Relaxed structures from a DFT study of these cases:
- an O vacancy with added H near the interface of amorphous HfO2 on amorphous InGa3Zn2O8
- an O vacancy near the interface of amorphous HfO2 on amorphous InGa3Zn2O8

They can include metastable forms and reference structures, such as a clean host or a free molecule. Learned potentials proposed many of the starting structures, and made any amorphous part.

A periodic cell (Ga30HHf40In10O159Zn20, charge +1), relaxed in r2SCAN:
260
Lattice="11 0 0 0 11 0 0 0 25.96" pbc="T T T"
O 6.312 8.378 0.007
O 0.61 1.288 0.345
Ga 0.878 4.802 0.253
Ga 1.828 9.304 0.543
O 4.284 10.98 0.648
O 4.514 5.71 0.738
O 0.642 7.927 0.754
O 3.481 8.444 0.904
Zn 4.76 1.881 0.983
O 10.272 5.778 0.966
In 9.666 2.466 1.051
O 7.686 9.946 1.349
Zn 7.26 0.845 1.719
O 1.842 5.499 1.72
O 7.184 5.871 1.683
Zn 7.111 7.957 1.783
In 9.793 9.852 1.799
O 1.028 10.336 1.887
Ga 1.381 1.312 2.079
O 3.145 2.031 2.144
O 6.21 2.624 2.13
Zn 5.718 4.581 2.098
Ga 4.52 9.768 2.074
O 0.575 3.066 2.317
Ga 0.498 6.772 2.283
O 9.117 7.798 2.254
O 9.33 0.885 2.419
Ga 8.899 5.596 2.496
In 3.457 6.787 2.461
O 8.866 3.718 2.556
Zn 2.662 3.836 2.703
O 5.25 8.086 2.833
O 5.754 0.07 2.969
O 1.68 7.874 3.161
O 4.248 4.932 3.38
O 3.341 10.157 3.439
Zn 7.534 2.839 3.63
O 10.567 5.804 3.571
Zn 4.017 0.999 3.674
Ga 1.493 9.694 3.69
Ga 0.175 4.081 3.847
O 10.312 9.685 3.942
O 1.176 0.795 3.986
O 8.114 6.152 4.178
In 10.079 0.842 4.43
In 9.088 7.992 4.425
Ga 6.741 10.676 4.448
O 1.9 4.28 4.544
Ga 5.469 7.932 4.681
O 7.125 8.92 4.652
O 7.992 1.043 4.843
O 3.472 6.97 4.828
O 10.261 2.975 4.989
O 6.572 3.62 5.066
Ga 3.434 5.127 5.133
O 3.661 1.991 5.218
Ga 7.18 5.274 5.432
O 1.666 9.43 5.555
O 5.856 6.489 5.705
O 5.892 0.267 5.971
In 1.875 1.305 5.974
Zn 4.999 2.982 6.097
Ga 2.796 8.127 6.063
O 4.6 8.774 6.314
O 10.833 0.337 6.421
O 9.745 7.983 6.393
Zn 0.069 9.338 6.636
Ga 7.46 1.202 6.691
Ga 10.38 3.476 6.757
O 4.009 4.598 6.804
O 7.985 5.298 7.096
O 10.608 5.256 7.059
Ga 4.751 10.449 7.121
O 0.953 2.649 7.323
O 3.062 0.14 7.389
O 8.978 2.355 7.399
Zn 5.681 7.319 7.393
O 6.242 2.367 7.492
Ga 9.204 6.645 7.519
O 2.068 7.523 7.635
O 8.311 10.797 7.674
Ga 9.933 0.706 7.994
Zn 0.997 5.929 8.091
O 7.425 7.711 8.228
In 7.488 3.795 8.465
O 0.496 9.828 8.58
Ga 4.095 4.735 8.726
O 5.784 10.475 8.662
Ga 7.508 9.513 8.808
O 4.55 6.835 8.887
Ga 2.231 10.462 8.892
Zn 1.645 2.648 9.036
Zn 5.434 1.675 9.087
O 3.718 2.904 9.066
O 10.306 6.945 9.104
O 5.89 4.751 9.377
Ga 2.875 7.539 9.362
O 2.377 5.554 9.466
O 9.213 4.215 9.606
O 3.512 9.32 9.561
O 10.195 1.183 9.709
Ga 10.828 8.697 9.903
O 9.058 9.359 10.04
O 1.988 0.81 10.068
O 7.281 2.284 10.056
In 6.338 6.668 10.104
Ga 9.048 2.455 10.492
Ga 9.706 5.744 10.472
O 6.553 8.898 10.5
O 1.424 7.89 10.582
Ga 4.991 10.044 10.582
O 4.962 0.933 10.789
O 1.348 3.242 10.832
Zn 0.407 0.459 11.117
O 8.269 6.713 11.074
In 3.292 2.213 11.152
Ga 1.936 4.999 11.309
Ga 8.18 8.541 11.428
O 3.672 4.278 11.54
O 0.025 5.377 11.671
Zn 6.372 2.083 11.813
O 0.043 9.597 11.813
O 5.536 6.562 12.013
In 10.527 3.006 12.337
O 4.575 9.463 12.283
Ga 1.182 8.11 12.478
O 7.294 0.659 12.638
Ga 5.016 4.928 12.561
O 2.112 6.37 12.777
O 0.315 1.11 13.027
O 3.189 1.227 12.963
O 5.931 3.451 13.149
Zn 5.716 8.16 13.117
O 7.731 8.583 13.194
O 1.243 3.687 13.49
O 10.678 7.486 13.484
Zn 3.494 10.353 13.499
Zn 10.351 10.414 13.458
H 7.974 9.386 13.704
O 9.633 4.237 13.813
Hf 0.211 5.521 13.851
O 2.241 8.682 13.985
Hf 1.9 1.97 14.252
O 4.288 5.252 14.284
Hf 7.22 0.815 14.506
Hf 3.179 6.892 14.624
O 8.811 10.582 14.732
O 4.986 7.854 14.885
Zn 9.643 7.822 15.052
O 5.535 1.787 15.229
O 0.206 10.313 15.189
O 8.612 2.122 15.35
Hf 5.189 3.745 15.281
O 1.625 5.738 15.303
O 2.966 10.932 15.321
O 6.06 10.346 15.369
O 3.112 2.989 15.579
Hf 8.855 4.158 15.706
O 6.977 4.833 15.653
O 10.052 5.879 15.664
O 0.739 1.752 15.92
Hf 9.988 0.735 16.122
O 8.07 7.968 16.111
Hf 1.634 9.406 16.132
Hf 6.165 8.584 16.428
Hf 4.604 0.42 16.485
O 2.715 7.628 16.57
O 10.941 8.039 16.738
O 0.009 3.97 16.989
Hf 0.661 6.101 17.078
Hf 1.857 2.943 17.26
O 5.256 3.908 17.288
O 4.66 9.596 17.494
O 5.455 7.039 17.596
O 9.868 10.329 17.599
O 8.431 4.218 17.692
O 6.022 1.032 17.802
O 3.497 1.686 17.904
O 9.593 1.78 17.885
Hf 6.759 5.421 17.907
Hf 9.013 8.447 17.916
O 2.082 10.162 17.855
O 2.169 4.82 18.025
O 7.253 9.46 18.128
Hf 3.64 7.946 18.447
O 1.047 1.745 18.744
O 8.159 6.734 18.709
Hf 5.264 2.692 18.934
Hf 10.066 3.586 18.853
O 10.726 5.696 18.88
O 1.658 7.471 19.008
Hf 10.169 0.421 19.281
Hf 2.663 0.421 19.417
Hf 6.562 10.941 19.457
O 6.137 4.586 19.593
O 10.114 8.32 19.613
O 3.841 6.334 19.691
O 6.978 2.007 19.895
Hf 1.78 5.574 19.956
O 3.402 9.344 20.024
O 4.652 0.863 20.073
O 8.85 4.441 20.225
O 0.819 10.655 20.207
O 8.479 10.738 20.197
O 0.722 3.882 20.32
O 9.853 2.049 20.5
O 4.126 3.368 20.479
Hf 9.447 6.391 20.459
Hf 0.914 8.67 20.582
O 6.216 9.733 21.09
O 2.346 1.545 21.194
Hf 7.633 3.25 21.334
Hf 4.73 5.244 21.257
O 0.401 6.692 21.295
O 8.08 7.621 21.342
Hf 0.554 2.301 21.554
O 2.655 5.53 21.78
Hf 4.39 8.982 21.885
Hf 8.201 9.551 21.898
O 5.315 7.128 22.023
O 10.336 9.403 21.987
Hf 4.189 1.959 22.076
O 6.626 4.844 22.082
O 2.304 8.362 22.126
O 9.133 5.609 22.433
O 6.208 2.099 22.521
O 4.177 10.901 22.528
O 4.23 3.936 22.945
O 8.674 2.802 23.007
Hf 7.269 6.616 22.965
O 0.466 3.48 23.141
Hf 1.637 6.694 23.121
O 0.441 0.918 23.238
O 8.742 10.717 23.535
O 7.323 8.625 23.566
Hf 10.741 10.12 23.803
Hf 9.636 4.378 23.946
O 0.33 8.14 23.977
O 4.303 8.868 24.015
O 3.177 1.672 24.051
Hf 7.09 2.151 24.417
O 3.131 6.33 24.415
O 5.826 5.927 24.491
O 0.332 5.746 24.552
Hf 3.919 10.805 24.562
O 6.066 0.252 24.651
Hf 1.266 2.171 24.667
O 8.552 6.377 24.709
Hf 4.142 4.458 24.837
O 1.904 10.221 24.923
O 8.083 3.801 25.213
Hf 7.524 9.959 25.186
O 5.43 2.971 25.401
Hf 10.201 7.317 25.429
Hf 4.675 7.423 25.376
O 10.7 3.464 25.532
O 2.342 3.792 25.512
O 9.65 9.377 25.554
Zn 7.205 5.39 25.818
O 8.181 1.17 25.871

A periodic cell (Ga30HHf40In10O159Zn20, charge +1), relaxed in r2SCAN:
260
Lattice="11 0 0 0 11 0 0 0 25.96" pbc="T T T"
O 6.308 8.369 0.008
Ga 0.886 4.804 0.239
O 0.603 1.285 0.351
Ga 1.826 9.31 0.541
O 4.267 10.984 0.654
O 4.511 5.713 0.757
O 0.617 7.954 0.769
O 3.475 8.443 0.909
Zn 4.757 1.881 0.983
In 9.668 2.467 1.047
O 10.275 5.785 0.969
O 7.687 9.941 1.347
Zn 7.26 0.844 1.701
O 1.837 5.495 1.72
O 7.182 5.864 1.692
Zn 7.106 7.953 1.774
In 9.792 9.846 1.786
O 1.038 10.342 1.901
Ga 1.382 1.306 2.078
O 6.209 2.634 2.135
Zn 5.696 4.584 2.081
Ga 4.506 9.769 2.073
O 3.144 2.026 2.156
O 0.578 3.057 2.325
Ga 0.499 6.773 2.279
O 9.101 7.792 2.269
O 9.328 0.884 2.419
Ga 8.901 5.612 2.497
In 3.457 6.78 2.458
O 8.896 3.728 2.576
Zn 2.64 3.831 2.702
O 5.245 8.088 2.837
O 5.75 0.076 2.95
O 1.686 7.872 3.158
O 4.228 4.914 3.391
O 3.347 10.157 3.462
Zn 7.526 2.865 3.615
O 10.572 5.812 3.578
Zn 4.016 1.004 3.683
Ga 1.496 9.689 3.694
Ga 0.146 4.076 3.836
O 10.303 9.689 3.937
O 1.169 0.8 4.003
O 8.124 6.153 4.197
In 10.071 0.836 4.424
In 9.082 8.003 4.427
Ga 6.745 10.688 4.422
O 1.871 4.24 4.571
Ga 5.467 7.946 4.676
O 7.119 8.936 4.671
O 7.991 1.053 4.841
O 3.449 6.948 4.839
O 10.261 2.974 5.011
O 6.599 3.618 5.096
Ga 3.401 5.112 5.132
O 3.659 2.007 5.229
Ga 7.183 5.285 5.449
O 1.633 9.401 5.553
O 5.847 6.495 5.697
O 5.856 0.312 5.913
In 1.839 1.39 5.957
Zn 4.995 3.013 6.095
Ga 2.775 8.113 6.057
O 4.575 8.792 6.286
O 10.806 0.342 6.443
O 9.731 8.005 6.401
Ga 7.415 1.242 6.66
Zn 0.059 9.354 6.656
Ga 10.355 3.514 6.764
O 3.983 4.607 6.817
Ga 4.677 10.504 7.025
O 7.977 5.324 7.126
O 10.601 5.285 7.09
O 2.993 0.161 7.349
O 8.966 2.384 7.423
O 0.89 2.645 7.372
Zn 5.641 7.321 7.375
O 6.225 2.393 7.502
Ga 9.201 6.672 7.524
O 2.075 7.534 7.655
O 8.246 10.836 7.665
Ga 9.883 0.759 7.978
Zn 1.016 5.936 8.096
O 7.388 7.764 8.2
In 7.472 3.809 8.495
O 0.501 9.793 8.606
O 5.675 10.54 8.584
Ga 4.084 4.735 8.737
Ga 7.325 9.562 8.694
O 4.551 6.883 8.896
Ga 2.216 10.488 8.876
Zn 1.694 2.715 9.033
Zn 5.431 1.651 9.096
O 3.727 2.9 9.079
O 10.297 6.988 9.125
O 5.871 4.783 9.373
Ga 2.885 7.556 9.379
O 2.385 5.546 9.465
O 9.193 4.209 9.638
O 3.471 9.357 9.608
O 9.963 0.921 9.802
Ga 10.914 8.651 9.938
O 1.947 0.859 10.024
O 9.047 9.472 10.036
O 7.241 2.291 10.067
In 6.315 6.697 10.106
H 9.287 10.449 10.136
O 6.535 9.001 10.429
Ga 9.688 5.753 10.48
Ga 8.993 2.42 10.557
O 1.465 7.838 10.629
Ga 4.927 10.056 10.65
O 4.953 0.932 10.82
O 1.335 3.262 10.837
O 8.27 6.817 10.963
Zn 0.465 0.486 11.164
In 3.287 2.228 11.176
Ga 1.917 5.021 11.343
O 3.655 4.295 11.542
Ga 8.08 8.609 11.462
O 10.995 5.389 11.686
O 0.035 9.578 11.775
Zn 6.367 2.061 11.863
O 5.527 6.587 12.012
In 10.526 3.047 12.339
O 4.601 9.441 12.339
Ga 1.168 8.089 12.528
O 7.436 0.692 12.609
Ga 5.004 4.949 12.562
O 2.08 6.356 12.809
O 3.115 1.161 12.93
O 0.267 1.122 13.009
O 5.908 3.459 13.117
Zn 5.802 8.167 13.193
O 7.724 8.633 13.187
O 1.219 3.686 13.521
O 10.628 7.512 13.512
Zn 10.351 10.414 13.476
Zn 3.501 10.309 13.563
O 9.602 4.257 13.796
Hf 0.175 5.561 13.911
O 2.236 8.655 14.007
Hf 1.898 1.964 14.262
O 4.306 5.235 14.294
Hf 7.308 0.679 14.496
Zn 9.071 8.084 14.51
Hf 3.215 6.888 14.656
O 5.018 7.827 14.922
O 8.898 10.498 14.862
O 0.321 10.39 15.145
O 5.636 1.748 15.184
O 8.654 2.061 15.334
Hf 5.229 3.704 15.264
O 1.646 5.74 15.322
O 6.06 10.296 15.368
O 3.022 10.894 15.36
O 3.163 2.938 15.557
O 7.004 4.797 15.643
Hf 8.877 4.115 15.713
O 10.065 5.823 15.692
O 0.774 1.772 15.93
O 8.065 7.862 16.091
Hf 10.046 0.724 16.156
Hf 1.587 9.343 16.177
Hf 4.655 0.419 16.468
Hf 6.206 8.574 16.479
O 2.806 7.647 16.574
O 0.025 8.005 16.797
O 0.022 3.918 17.024
Hf 0.634 6.051 17.068
Hf 1.899 2.924 17.275
O 5.276 3.895 17.273
O 5.481 7.043 17.634
O 4.779 9.648 17.624
O 10.013 10.289 17.603
O 8.442 4.179 17.701
O 6.08 1.064 17.776
Hf 9.139 8.383 17.817
O 3.533 1.67 17.898
O 9.595 1.734 17.919
Hf 6.788 5.411 17.895
O 2.152 10.089 17.88
O 2.185 4.804 18.024
O 7.389 9.472 18.059
Hf 3.663 7.968 18.463
O 1.087 1.719 18.735
O 8.21 6.719 18.677
Hf 5.295 2.679 18.925
Hf 10.08 3.551 18.869
O 10.749 5.677 18.898
O 1.691 7.469 19.038
Hf 10.166 0.37 19.31
Hf 2.691 0.399 19.407
Hf 6.567 10.897 19.39
O 6.164 4.577 19.583
O 10.128 8.312 19.604
O 3.859 6.329 19.691
O 6.988 1.981 19.907
Hf 1.796 5.566 19.947
O 4.673 0.848 20.056
O 3.399 9.339 20.064
O 8.87 4.427 20.239
O 0.839 10.646 20.218
O 8.464 10.727 20.194
O 0.748 3.861 20.32
Hf 9.456 6.389 20.448
O 9.883 2.023 20.512
O 4.151 3.357 20.474
Hf 0.934 8.659 20.578
O 6.21 9.698 21.043
O 2.372 1.521 21.196
Hf 4.739 5.236 21.244
Hf 7.637 3.235 21.328
O 0.408 6.686 21.3
O 8.076 7.606 21.338
Hf 0.583 2.285 21.55
O 2.667 5.523 21.778
Hf 4.403 8.974 21.889
Hf 8.184 9.539 21.88
O 5.316 7.114 22.035
O 10.32 9.402 21.977
Hf 4.208 1.946 22.063
O 6.631 4.835 22.08
O 2.31 8.357 22.144
O 9.139 5.611 22.443
O 6.22 2.091 22.534
O 4.213 10.895 22.537
O 4.234 3.922 22.941
O 8.68 2.793 23.007
Hf 7.267 6.607 22.961
O 0.475 3.466 23.144
Hf 1.642 6.689 23.11
O 0.443 0.908 23.242
O 8.725 10.707 23.527
O 7.292 8.624 23.553
Hf 10.724 10.115 23.787
Hf 9.647 4.365 23.931
O 3.18 1.667 24.049
O 0.33 8.14 23.973
O 4.297 8.864 24.027
Hf 7.097 2.151 24.42
O 3.13 6.317 24.422
O 5.821 5.914 24.502
O 0.337 5.745 24.551
Hf 3.92 10.804 24.562
O 6.067 0.255 24.676
Hf 1.27 2.16 24.668
O 8.542 6.397 24.716
Hf 4.144 4.448 24.821
O 1.905 10.228 24.927
O 8.094 3.805 25.212
Hf 7.518 9.945 25.175
O 5.436 2.973 25.412
Hf 10.203 7.314 25.417
Hf 4.669 7.414 25.374
O 10.707 3.465 25.535
O 2.348 3.781 25.518
O 9.639 9.373 25.548
Zn 7.214 5.391 25.82
O 8.193 1.176 25.876

A periodic cell (Ga30HHf40In10O159Zn20, charge +1), relaxed in r2SCAN:
260
Lattice="11 0 0 0 11 0 0 0 25.96" pbc="T T T"
O 6.31 8.38 0.005
Ga 0.867 4.812 0.252
O 0.607 1.3 0.352
Ga 1.824 9.31 0.542
O 4.283 10.983 0.65
O 4.511 5.716 0.731
O 0.64 7.93 0.752
O 3.476 8.448 0.905
Zn 4.757 1.884 0.986
O 10.263 5.783 0.968
In 9.671 2.465 1.06
O 7.678 9.954 1.347
Zn 7.256 0.851 1.722
O 1.838 5.502 1.716
O 7.18 5.873 1.683
Zn 7.107 7.96 1.786
In 9.786 9.856 1.803
O 1.022 10.339 1.885
Ga 1.38 1.313 2.09
O 3.143 2.033 2.149
O 6.208 2.619 2.132
Zn 5.724 4.577 2.102
Ga 4.519 9.768 2.077
O 9.113 7.803 2.247
O 0.572 3.067 2.329
Ga 0.494 6.773 2.282
O 9.327 0.884 2.426
Ga 8.896 5.586 2.495
In 3.455 6.788 2.462
O 8.854 3.712 2.555
Zn 2.657 3.84 2.7
O 5.25 8.084 2.832
O 5.751 0.067 2.979
O 1.676 7.872 3.162
O 4.251 4.93 3.373
O 3.335 10.156 3.434
Zn 7.534 2.824 3.638
O 10.563 5.801 3.57
Zn 4.015 0.996 3.677
Ga 1.488 9.691 3.689
Ga 0.182 4.083 3.866
O 10.317 9.678 3.941
O 1.177 0.787 3.99
O 8.11 6.144 4.174
In 10.083 0.837 4.438
In 9.095 7.981 4.421
O 1.91 4.29 4.542
Ga 6.742 10.665 4.455
O 7.131 8.907 4.643
Ga 5.477 7.917 4.68
O 3.482 6.966 4.823
O 7.997 1.026 4.853
O 10.264 2.967 4.995
O 6.563 3.607 5.065
Ga 3.453 5.121 5.133
O 3.662 1.962 5.238
Ga 7.185 5.256 5.43
O 1.68 9.429 5.556
O 5.859 6.469 5.703
O 5.907 0.243 5.989
In 1.886 1.246 5.991
Zn 5.006 2.951 6.113
Ga 2.812 8.124 6.062
O 4.617 8.757 6.318
O 10.838 0.308 6.421
O 9.762 7.959 6.383
Zn 0.083 9.312 6.639
Ga 7.479 1.168 6.71
Ga 10.394 3.448 6.77
O 4.019 4.576 6.802
O 10.63 5.233 7.038
O 8.001 5.273 7.088
Ga 4.774 10.423 7.145
O 0.963 2.608 7.329
O 3.078 0.096 7.41
O 8.995 2.318 7.404
Zn 5.707 7.302 7.394
O 6.261 2.342 7.503
Ga 9.217 6.623 7.51
O 2.089 7.511 7.632
O 8.328 10.764 7.701
Ga 9.954 0.672 8.005
Zn 1.016 5.911 8.074
O 7.446 7.69 8.222
In 7.505 3.776 8.467
O 0.51 9.806 8.581
Ga 4.113 4.706 8.721
O 5.801 10.453 8.687
Ga 7.533 9.476 8.844
O 4.568 6.812 8.881
Ga 2.251 10.424 8.918
Zn 1.67 2.616 9.037
Zn 5.471 1.634 9.104
O 3.744 2.872 9.066
O 10.335 6.91 9.081
O 5.904 4.726 9.375
Ga 2.896 7.512 9.36
O 2.396 5.525 9.456
O 9.275 4.16 9.556
O 3.531 9.29 9.605
O 10.212 1.142 9.722
Ga 10.836 8.665 9.894
O 2.011 0.783 10.08
O 7.306 2.278 10.07
In 6.34 6.643 10.117
O 9.074 9.288 10.075
Ga 9.741 5.693 10.436
Ga 9.084 2.435 10.481
O 6.58 8.868 10.515
O 1.429 7.857 10.565
Ga 5.02 10.012 10.623
O 5.003 0.911 10.82
O 1.376 3.204 10.834
O 8.282 6.62 11.023
Zn 0.432 0.453 11.14
In 3.324 2.188 11.149
Ga 1.956 4.967 11.299
O 3.691 4.257 11.546
Ga 8.202 8.454 11.477
O 0.052 5.331 11.653
Zn 6.406 2.099 11.824
O 0.088 9.591 11.813
O 5.533 6.569 12.028
In 10.531 2.993 12.349
O 4.639 9.445 12.338
Ga 1.197 8.084 12.454
Ga 5.017 4.937 12.569
O 7.345 0.719 12.707
O 2.133 6.363 12.774
O 3.188 1.204 12.958
O 0.293 1.091 13.063
O 5.94 3.464 13.176
Zn 5.863 8.174 13.161
O 7.838 8.452 13.226
O 10.674 7.446 13.408
O 1.26 3.675 13.49
Zn 3.518 10.331 13.519
Zn 10.412 10.327 13.476
O 9.658 4.239 13.825
Hf 0.246 5.525 13.833
O 2.207 8.688 13.995
Hf 1.914 1.954 14.25
O 4.282 5.272 14.293
Zn 9.052 7.511 14.477
Hf 7.146 0.862 14.556
Hf 3.203 6.937 14.63
O 5.013 7.869 14.905
O 8.733 10.582 14.947
O 5.476 1.806 15.235
O 0.161 10.363 15.213
O 8.625 2.115 15.337
Hf 5.183 3.778 15.285
O 1.619 5.788 15.307
H 8.508 9.682 15.285
O 2.944 10.942 15.315
O 6.007 10.373 15.398
O 3.106 3.013 15.578
O 9.972 5.966 15.608
Hf 8.882 4.177 15.722
O 6.994 4.87 15.657
O 0.756 1.793 15.935
O 8.103 8.17 16.012
Hf 10.017 0.826 16.194
Hf 1.564 9.389 16.155
Hf 4.546 0.43 16.512
Hf 6.155 8.623 16.473
O 2.758 7.679 16.57
O -0.001 8.064 16.838
O 10.944 4.004 16.946
Hf 0.604 6.125 17.047
Hf 1.858 2.983 17.256
O 5.253 3.939 17.288
O 5.466 7.066 17.616
O 4.703 9.643 17.589
O 9.919 10.37 17.623
O 8.412 4.209 17.701
O 6.013 1.071 17.783
O 2.118 10.201 17.833
O 3.481 1.734 17.909
O 9.569 1.807 17.929
Hf 6.758 5.433 17.913
Hf 9.108 8.452 17.852
O 2.123 4.858 18.006
O 7.317 9.495 18.104
Hf 3.631 7.973 18.464
O 8.192 6.765 18.622
O 1.033 1.792 18.74
Hf 5.262 2.711 18.934
Hf 10.062 3.619 18.872
O 10.719 5.721 18.877
O 1.663 7.51 19.034
Hf 10.137 0.434 19.33
Hf 2.645 0.454 19.418
Hf 6.543 10.938 19.421
O 6.134 4.605 19.597
O 10.106 8.356 19.617
O 3.831 6.34 19.68
O 6.965 2.015 19.895
Hf 1.768 5.607 19.948
O 3.356 9.368 20.047
O 4.635 0.876 20.057
O 8.834 4.478 20.22
O 0.808 10.685 20.206
O 8.446 10.772 20.215
O 0.71 3.915 20.328
O 9.841 2.087 20.521
O 4.123 3.382 20.48
Hf 9.442 6.428 20.453
Hf 0.92 8.698 20.595
O 6.192 9.737 21.064
O 2.337 1.571 21.2
Hf 7.627 3.258 21.332
Hf 4.718 5.257 21.261
O 0.389 6.719 21.29
O 8.051 7.632 21.321
Hf 0.55 2.335 21.566
O 2.643 5.553 21.775
Hf 4.377 9 21.89
Hf 8.176 9.562 21.892
O 5.299 7.142 22.018
O 10.316 9.429 21.982
Hf 4.184 1.975 22.078
O 6.619 4.855 22.08
O 2.291 8.381 22.148
O 9.13 5.636 22.429
O 6.204 2.116 22.521
O 4.176 10.919 22.531
O 4.218 3.951 22.945
O 8.67 2.821 23.006
Hf 7.259 6.625 22.96
Hf 1.623 6.705 23.126
O 0.425 0.937 23.241
O 0.467 3.505 23.151
O 8.722 10.727 23.532
O 7.307 8.635 23.558
Hf 10.721 10.135 23.802
Hf 9.623 4.4 23.95
O 0.305 8.153 23.972
O 4.299 8.884 24.017
O 3.169 1.685 24.053
Hf 7.087 2.164 24.42
O 3.119 6.343 24.415
O 5.816 5.94 24.482
O 0.32 5.761 24.557
Hf 3.912 10.819 24.567
O 6.059 0.265 24.653
Hf 1.258 2.181 24.673
O 8.542 6.389 24.707
Hf 4.133 4.468 24.842
O 1.897 10.232 24.924
O 8.068 3.82 25.207
Hf 7.513 9.969 25.187
O 5.421 2.98 25.402
Hf 10.188 7.332 25.435
Hf 4.667 7.433 25.375
O 10.687 3.472 25.532
O 2.333 3.802 25.513
O 9.639 9.391 25.554
Zn 7.189 5.407 25.816
O 8.178 1.183 25.871
